Relaxed structures from a DFT study of an N vacancy near the interface of Al2O3 on GaN(0001)

They can include metastable forms and reference structures, such as a clean host or a free molecule. Learned potentials proposed many of the starting structures, and made any amorphous part.

A periodic cell (Al104Ga150H8N149O158, net moment 1 μB), relaxed in HSE06:
569
Lattice="11.037 11.47 0 -11.92 11.47 0 -0.3313 -0.3754 23.6772" pbc="T T T"
N -3.618 5.497 0.044
N 0.795 10.085 0.04
N -4.063 16.954 0.037
N 0.345 21.55 0.041
N 2.523 4.002 0.077
N -0.524 4.784 0.126
N -3.171 13.911 0.093
N 8.297 13.926 0.119
N 2.076 15.476 0.085
N -0.976 16.256 0.138
N 0.332 1.685 0.197
N 4.756 6.262 0.18
N 6.961 8.542 0.167
N -4.516 8.552 0.151
N -7.578 9.36 0.187
N 3.905 9.361 0.194
N -5.384 11.635 0.226
N 6.096 11.638 0.242
N -0.105 13.155 0.197
N 4.302 17.735 0.173
N 1.691 7.061 0.263
N -1.43 7.829 0.291
N -2.32 10.882 0.275
N 9.152 10.886 0.286
N 1.235 18.527 0.264
N -1.884 19.288 0.307
Ga -4.574 15.181 0.629
Ga -8.94 10.621 0.742
Ga 2.546 10.625 0.746
Ga -6.768 12.943 0.66
Ga 4.717 12.952 0.678
Ga -9.765 13.662 0.701
Ga 1.715 13.663 0.706
Ga 6.91 15.208 0.677
Ga -7.611 15.935 0.747
Ga -1.005 3.009 0.774
Ga 1.225 5.242 0.803
Ga -1.902 6.002 0.803
Ga -4.926 6.749 0.772
Ga 3.489 7.569 0.831
Ga 0.346 8.354 0.836
Ga -5.814 9.822 0.824
Ga 5.669 9.823 0.834
Ga -0.512 11.334 0.797
Ga -3.621 12.191 0.839
Ga -1.448 14.474 0.769
Ga 3.863 15.939 0.755
Ga 0.772 16.71 0.815
Ga -2.365 17.461 0.824
Ga -5.354 18.202 0.789
Ga 3.033 19.041 0.822
Ga -0.108 19.821 0.841
Ga -0.957 22.805 0.801
Ga -2.792 9.079 0.881
Ga 8.682 9.082 0.891
Ga 7.857 12.199 0.856
N -6.748 12.893 2.649
N -4.546 15.125 2.603
N 2.112 2.204 2.672
N -0.977 2.976 2.725
N 4.308 4.492 2.709
N 1.231 5.266 2.745
N -4.952 6.786 2.732
N -8.947 10.616 2.706
N 2.545 10.622 2.711
N -0.523 11.374 2.74
N 10.953 11.378 2.743
N 4.743 12.913 2.668
N 1.669 13.674 2.677
N -1.421 14.444 2.72
N 6.95 15.202 2.678
N 3.855 15.962 2.719
N -1.865 6.015 2.753
N 3.456 7.557 2.77
N 0.363 8.329 2.772
N -2.752 9.084 2.804
N 8.723 9.097 2.811
N -5.834 9.847 2.76
N 5.655 9.849 2.769
N -3.632 12.14 2.765
N 7.846 12.166 2.782
N 0.764 16.733 2.759
N -2.355 17.472 2.791
N -5.359 18.227 2.767
N 2.987 19.031 2.759
N -0.101 19.796 2.775
Ga -8.495 12.4 3.339
Ga 2.99 12.409 3.345
Ga -3.195 13.932 3.345
Ga -6.295 14.664 3.306
Ga 5.193 14.689 3.334
Ga 0.354 1.702 3.36
Ga 2.552 3.979 3.359
Ga -0.533 4.753 3.388
Ga -3.638 5.502 3.36
Ga 4.787 6.266 3.377
Ga 1.686 7.044 3.397
Ga -1.414 7.801 3.389
Ga -4.521 8.566 3.402
Ga 6.965 8.56 3.413
Ga -7.615 9.355 3.371
Ga 3.875 9.358 3.378
Ga 0.8 10.114 3.402
Ga -2.297 10.876 3.394
Ga 9.179 10.89 3.403
Ga -5.415 11.648 3.356
Ga 6.068 11.656 3.371
Ga -0.091 13.17 3.358
Ga 8.283 13.96 3.372
Ga 2.094 15.451 3.366
Ga -1.006 16.224 3.407
Ga -4.114 16.851 3.407
Ga 4.317 17.745 3.359
Ga 1.222 18.515 3.4
Ga -1.877 19.27 3.398
Ga 0.347 21.58 3.405
N 0.356 1.707 5.318
N -2.737 2.484 5.328
N 2.556 3.997 5.317
N -0.526 4.758 5.342
N -3.627 5.523 5.312
N 4.854 6.295 5.333
N 1.697 7.046 5.346
N -1.402 7.81 5.339
N -4.507 8.588 5.344
N -7.612 9.358 5.322
N 3.875 9.363 5.328
N 0.789 10.113 5.346
N -2.29 10.881 5.341
N 9.192 10.906 5.35
N -5.401 11.65 5.306
N 6.078 11.667 5.32
N -8.494 12.41 5.298
N 2.98 12.414 5.305
N -0.1 13.178 5.316
N -3.174 13.93 5.301
N -6.288 14.687 5.267
N 5.193 14.706 5.295
N 2.071 15.469 5.326
N 4.315 17.765 5.312
N 1.217 18.519 5.347
N -1.849 19.317 5.342
N 0.347 21.588 5.348
N 6.981 8.623 5.351
N -1.056 16.266 5.363
Ga -4.501 15.264 5.807
Ga 4.337 4.511 5.92
Ga -4.948 6.798 5.949
Ga -6.728 12.916 5.94
Ga 4.742 12.928 5.95
Ga 3.858 15.978 5.926
Ga -0.079 -0.068 5.995
Ga 2.115 2.213 5.971
Ga -0.965 2.973 5.978
Ga -4.076 3.747 5.95
Ga 1.237 5.267 5.988
Ga -1.862 6.029 5.964
Ga -8.049 7.57 5.953
Ga 3.477 7.566 5.956
Ga 0.362 8.324 5.985
Ga -2.725 9.092 5.97
Ga 8.755 9.123 5.982
Ga -5.842 9.869 5.952
Ga 5.637 9.886 5.965
Ga -8.929 10.636 5.974
Ga 2.548 10.634 5.976
Ga -0.529 11.395 5.988
Ga -3.633 12.151 5.952
Ga 7.849 12.167 5.964
Ga 1.656 13.679 5.975
Ga -1.423 14.452 5.972
Ga 0.744 16.747 5.993
Ga -2.408 17.579 6.013
Ga -5.253 18.286 5.992
Ga -0.089 19.806 5.994
N -4.494 15.26 7.805
N 2.104 2.212 7.931
N -0.955 2.962 7.939
N -4.065 3.75 7.899
N 4.318 4.525 7.862
N -1.867 6.029 7.914
N -4.936 6.82 7.893
N 6.545 6.836 7.931
N -8.051 7.582 7.903
N 3.435 7.583 7.903
N 0.354 8.32 7.938
N -2.709 9.099 7.92
N 8.772 9.111 7.932
N -5.842 9.889 7.899
N 5.636 9.896 7.911
N -8.938 10.641 7.922
N 2.537 10.637 7.924
N -0.513 11.383 7.944
N -3.624 12.155 7.902
N 7.854 12.153 7.918
N -6.735 12.934 7.885
N 4.733 12.931 7.897
N 1.654 13.679 7.936
N -1.396 14.435 7.93
N 3.869 15.99 7.87
N -0.088 19.798 7.947
N -0.067 -0.081 7.952
N 1.224 5.268 7.959
N 0.775 16.741 7.962
N -2.3 17.513 7.957
Ga -2.738 2.467 8.537
Ga 2.58 3.987 8.54
Ga -6.709 6.308 8.487
Ga 4.773 6.309 8.491
Ga -4.496 8.624 8.508
Ga 6.987 8.641 8.528
Ga -7.61 9.373 8.536
Ga 3.869 9.374 8.541
Ga -5.403 11.681 8.542
Ga -3.189 13.953 8.495
Ga -6.263 14.727 8.464
Ga 5.192 14.715 8.502
Ga 2.128 15.458 8.541
Ga 0.358 1.683 8.629
Ga -0.568 4.758 8.576
Ga -3.633 5.537 8.554
Ga 1.684 7.064 8.572
Ga -1.407 7.797 8.579
Ga -10.679 10.099 8.616
Ga 0.793 10.092 8.61
Ga -2.282 10.891 8.568
Ga 9.201 10.899 8.582
Ga 6.072 11.687 8.557
Ga -8.488 12.416 8.578
Ga 2.981 12.411 8.583
Ga -0.095 13.148 8.623
Ga -1.01 16.227 8.582
Ga -4.07 17.015 8.562
Ga 1.237 18.536 8.578
Ga -1.845 19.284 8.602
N -6.692 6.328 10.411
N 4.787 6.329 10.414
N -4.484 8.675 10.44
N -3.181 13.949 10.438
N -6.273 14.74 10.397
N 5.191 14.737 10.428
N -2.734 2.471 10.473
N 2.608 3.986 10.502
N -3.66 5.542 10.516
N -1.404 7.763 10.534
N 6.996 8.685 10.457
N -7.619 9.387 10.477
N 3.857 9.386 10.481
N -2.257 10.896 10.516
N 9.225 10.902 10.53
N -5.423 11.726 10.489
N 6.049 11.732 10.505
N -8.514 12.41 10.533
N 2.957 12.407 10.538
N 2.159 15.457 10.503
N -4.101 17.013 10.521
N 0.354 1.65 10.628
N -0.597 4.755 10.55
N 1.704 7.038 10.557
N -10.667 10.032 10.581
N 0.806 10.027 10.575
N -0.097 13.116 10.621
N -1.04 16.224 10.556
N 1.261 18.51 10.563
N -1.843 19.241 10.552
Ga -4.086 3.73 11.049
Ga 1.23 5.225 11.002
Ga -4.523 15.201 11.045
Ga 0.785 16.697 11.007
Ga -1 2.941 11.139
Ga 4.388 4.562 11.062
Ga -4.961 6.88 11.063
Ga 6.518 6.883 11.067
Ga -7.982 7.597 11.081
Ga 3.496 7.595 11.083
Ga -2.7 9.119 11.084
Ga 8.78 9.127 11.1
Ga -5.839 9.932 11.053
Ga 5.635 9.936 11.064
Ga -3.631 12.165 11.142
Ga -6.758 13.006 11.142
Ga -1.449 14.41 11.131
Ga 3.936 16.036 11.07
Ga 2.133 2.227 11.207
Ga 0.344 8.244 11.248
Ga -8.93 10.628 11.207
Ga 2.541 10.623 11.207
Ga 7.843 12.16 11.167
Ga 4.706 13.004 11.165
Ga 1.68 13.695 11.201
Ga -1.94 6.03 11.267
Ga -11.979 11.284 11.298
Ga -0.507 11.279 11.29
Ga -2.38 17.502 11.271
Ga -0.093 19.72 11.26
H 7.884 12.131 12.707
H -3.573 12.162 12.683
O 1.091 5.04 12.832
O -4.882 7.397 12.826
O 6.595 7.397 12.832
O 0.653 16.509 12.838
O -7.585 7.517 12.882
O 3.892 7.513 12.884
O -2.394 8.971 12.915
O -6.133 9.999 12.87
O 5.336 10 12.879
O -7.093 13.407 12.914
O 4.356 13.416 12.937
O 6.871 14.85 12.872
O -4.601 14.851 12.866
O -7.157 16.245 12.916
O 4.317 16.251 12.92
O -2.836 20.445 12.929
O 1.841 2.475 13.05
O 1.395 13.938 13.042
O -1.088 3.013 13.077
O -2.44 6.143 13.13
O -0.24 10.716 13.089
O -8.912 10.849 13.096
O 2.561 10.843 13.095
O -1.53 14.481 13.07
O -2.881 17.616 13.133
O -0.677 22.188 13.095
O 0.231 7.862 13.161
O -0.208 19.332 13.169
Al -3.325 7.682 13.657
Al -6.318 14.775 13.736
Al 5.157 14.781 13.744
Al -3.768 19.152 13.663
Al 0.501 3.602 13.787
Al -6.17 8.386 13.799
Al 5.304 8.385 13.804
Al 0.064 15.065 13.784
Al -2.76 2.906 13.883
Al 4.034 6.076 13.911
Al 0.837 6.385 13.938
Al -7.299 10.89 13.928
Al 4.169 10.889 13.94
Al -3.199 14.374 13.878
Al 3.591 17.553 13.912
Al 0.394 17.853 13.943
Al -0.901 9.214 14.061
Al -1.341 20.686 14.07
Al -10.343 11.149 14.314
Al 1.132 11.145 14.308
Al -9.103 13.883 14.549
Al 2.393 13.876 14.528
O -3.27 12.803 14.747
O -0.293 5.241 14.823
O 2.432 6.202 14.753
O -4.502 8.624 14.847
O 8.21 12.805 14.752
O -0.734 16.708 14.827
O 1.992 17.675 14.755
Al -2.144 5.742 14.91
O 6.973 8.624 14.852
Al -2.584 17.211 14.912
O -7.214 9.424 14.968
O 4.258 9.42 14.975
O -6.4 11.949 15.005
O 5.084 11.944 15.01
O -7.803 15.052 15.002
O 3.677 15.057 15.004
O -6.387 6.87 15.052
O 5.09 6.865 15.054
O -1.837 7.627 15.1
O -2.279 19.097 15.106
O 0.412 0.792 15.178
O -2.509 4.025 15.177
O 0.71 9.633 15.234
O -2.031 10.252 15.21
O 9.448 10.252 15.218
O -8.895 12.231 15.232
O 2.593 12.225 15.226
O -0.027 12.26 15.171
O -5.267 14.449 15.217
O 6.212 14.449 15.223
O -2.951 15.493 15.174
O 0.269 21.106 15.239
O 1.335 3.158 15.363
Al -1.777 11.978 15.363
Al 9.699 11.978 15.37
O 0.906 14.62 15.355
Al -4.904 12.645 15.58
Al 6.577 12.645 15.586
O -3.952 5.944 15.665
O -4.392 17.415 15.665
Al -3.508 9.641 15.933
Al 7.969 9.64 15.937
Al -4.973 7.328 16.119
Al 6.504 7.326 16.121
Al -4.017 4.223 16.289
Al -4.458 15.692 16.286
Al 2.423 6.487 16.504
O -4.226 11.092 16.541
O 7.255 11.092 16.548
Al -7.428 12.312 16.496
Al 4.053 12.312 16.499
Al 1.982 17.961 16.505
Al 0.615 1.976 16.642
Al -0.161 5.062 16.626
Al 0.182 13.446 16.634
Al -0.601 16.537 16.629
Al -7.406 9.158 16.655
Al 4.07 9.156 16.663
Al -7.574 15.424 16.73
Al 3.902 15.426 16.732
O -1.157 1.446 16.842
O -8.891 8.218 16.837
O 2.584 8.215 16.839
O -1.593 12.917 16.835
O 0.75 6.49 16.892
Al 0.975 9.096 16.887
O 0.307 17.97 16.885
Al 0.531 20.561 16.889
O -1.748 5.825 16.959
Al -1.862 7.608 17.018
O -2.189 17.295 16.961
Al -2.305 19.078 17.02
O -3.507 8.279 17.078
O 7.97 8.279 17.082
O -5.774 12.903 17.196
O 5.706 12.902 17.201
O -6.151 8.054 17.348
O -8.108 13.834 17.293
O 3.374 13.835 17.295
O 3.233 5.212 17.41
O 5.327 8.053 17.35
O -0.71 8.894 17.435
O -5.998 15.981 17.372
O 5.478 15.985 17.374
O 2.786 16.684 17.413
O -1.155 20.365 17.439
O -0.015 3.557 17.513
O -7.505 10.751 17.455
O 3.974 10.752 17.46
O -0.452 15.028 17.509
O -2.974 3.82 17.772
O -3.413 15.289 17.769
Al -1.925 2.456 18.031
Al -2.36 13.928 18.022
Al -4.776 11.829 18.063
Al 6.702 11.826 18.069
O -10.425 12.868 18.129
O 1.058 12.864 18.122
O -9.933 9.848 18.474
O 1.55 9.852 18.474
Al -2.419 5.357 18.697
O -3.426 12.648 18.743
Al -2.86 16.826 18.696
O 8.049 12.647 18.754
O -1.783 7.217 19
Al -8.629 13.79 18.981
Al 2.857 13.794 18.982
O -2.227 18.687 19.002
Al -6.414 7.68 19.063
Al 5.067 7.68 19.066
Al -1.208 9.3 19.116
Al -1.655 20.772 19.119
O -5.575 10.792 19.243
Al -10.397 11.444 19.206
Al 1.086 11.447 19.206
Al -6.032 16.109 19.2
Al 5.446 16.109 19.201
O 5.902 10.792 19.25
O -0.635 11.017 19.309
O -1.083 22.49 19.31
Al 0.303 3.468 19.386
O 2.128 3.681 19.354
Al 2.927 5.32 19.376
O -6.836 6.013 19.42
O 4.645 6.013 19.417
O -7.741 8.812 19.423
O 3.74 8.812 19.424
O -2.798 10.115 19.361
O 8.677 10.115 19.38
Al -7.395 10.65 19.353
Al 4.083 10.651 19.358
Al -0.139 14.94 19.387
O 1.687 15.148 19.357
O -1.216 16.431 19.45
Al 2.481 16.791 19.378
O -0.927 2.198 19.506
O -0.777 4.958 19.453
O 1.671 6.642 19.461
O -1.365 13.667 19.501
O 1.223 18.114 19.461
O -8.536 12.066 19.595
O 2.946 12.073 19.603
O -3.946 5.2 19.709
Al 1.937 8.445 19.652
Al -2.064 11.967 19.672
Al 9.411 11.97 19.686
O -7.12 14.747 19.676
O 4.361 14.747 19.681
O -4.386 16.671 19.706
Al 1.491 19.917 19.654
Al -0.201 6.663 19.815
Al -0.648 18.135 19.821
O -4.993 8.099 19.942
O 6.484 8.099 19.95
Al -4.37 9.688 19.868
Al 7.103 9.689 19.882
O 0.11 8.498 20.079
O -0.338 19.971 20.087
O -10.349 11.18 21.135
O 1.135 11.185 21.138
O 0.532 3.625 21.311
O 3.048 5.132 21.307
O -7.511 10.619 21.32
O 3.968 10.619 21.325
O -5.186 13.577 21.341
O 0.088 15.099 21.317
O 2.601 16.605 21.306
O -2.605 12.092 21.401
O 8.868 12.096 21.418
O 6.286 13.571 21.358
O -9.447 8.647 21.472
O 2.034 8.649 21.472
O -8.532 13.747 21.536
O -6.118 16.246 21.531
O 5.36 16.247 21.539
O -2.519 3.856 21.592
O -0.7 6.315 21.557
O -4.238 9.754 21.636
O 2.955 13.755 21.554
Al -6.688 14.413 21.551
Al 4.792 14.418 21.565
O -2.957 15.327 21.585
Al -4.321 16.596 21.65
O -1.147 17.785 21.563
Al -3.88 5.128 21.655
O -3.461 6.918 21.729
O -6.654 7.641 21.748
O -1.45 9.256 21.742
O 7.232 9.752 21.651
Al -8.768 11.919 21.672
Al 2.716 11.924 21.679
O -3.907 18.386 21.733
O 4.822 7.64 21.754
Al 0.474 9.59 21.768
O -1.9 20.722 21.756
Al 0.027 21.055 21.769
Al 2.231 3.641 21.863
Al -0.874 4.518 21.919
Al -4.851 8.066 21.89
Al 6.624 8.062 21.902
Al -3.57 13.6 21.888
Al 7.899 13.604 21.911
Al 1.788 15.115 21.87
Al -1.318 15.99 21.93
Al 4.478 5.893 21.994
Al -7.822 9.002 22.009
Al 3.657 9.002 22.015
Al 4.032 17.366 21.989
Al -1.852 7.521 22.143
Al -2.713 10.471 22.134
Al 8.759 10.471 22.144
Al -2.301 18.987 22.157
H -0.022 1.29 22.856
H 1.362 6.715 22.922
H -5.68 11.223 22.885
H 5.8 11.231 22.9
H -0.457 12.759 22.855
H 0.898 18.176 22.924
N -8.838 11.975 23.647
N -6.679 14.325 23.629
N 2.649 11.98 23.656
N 4.812 14.336 23.659
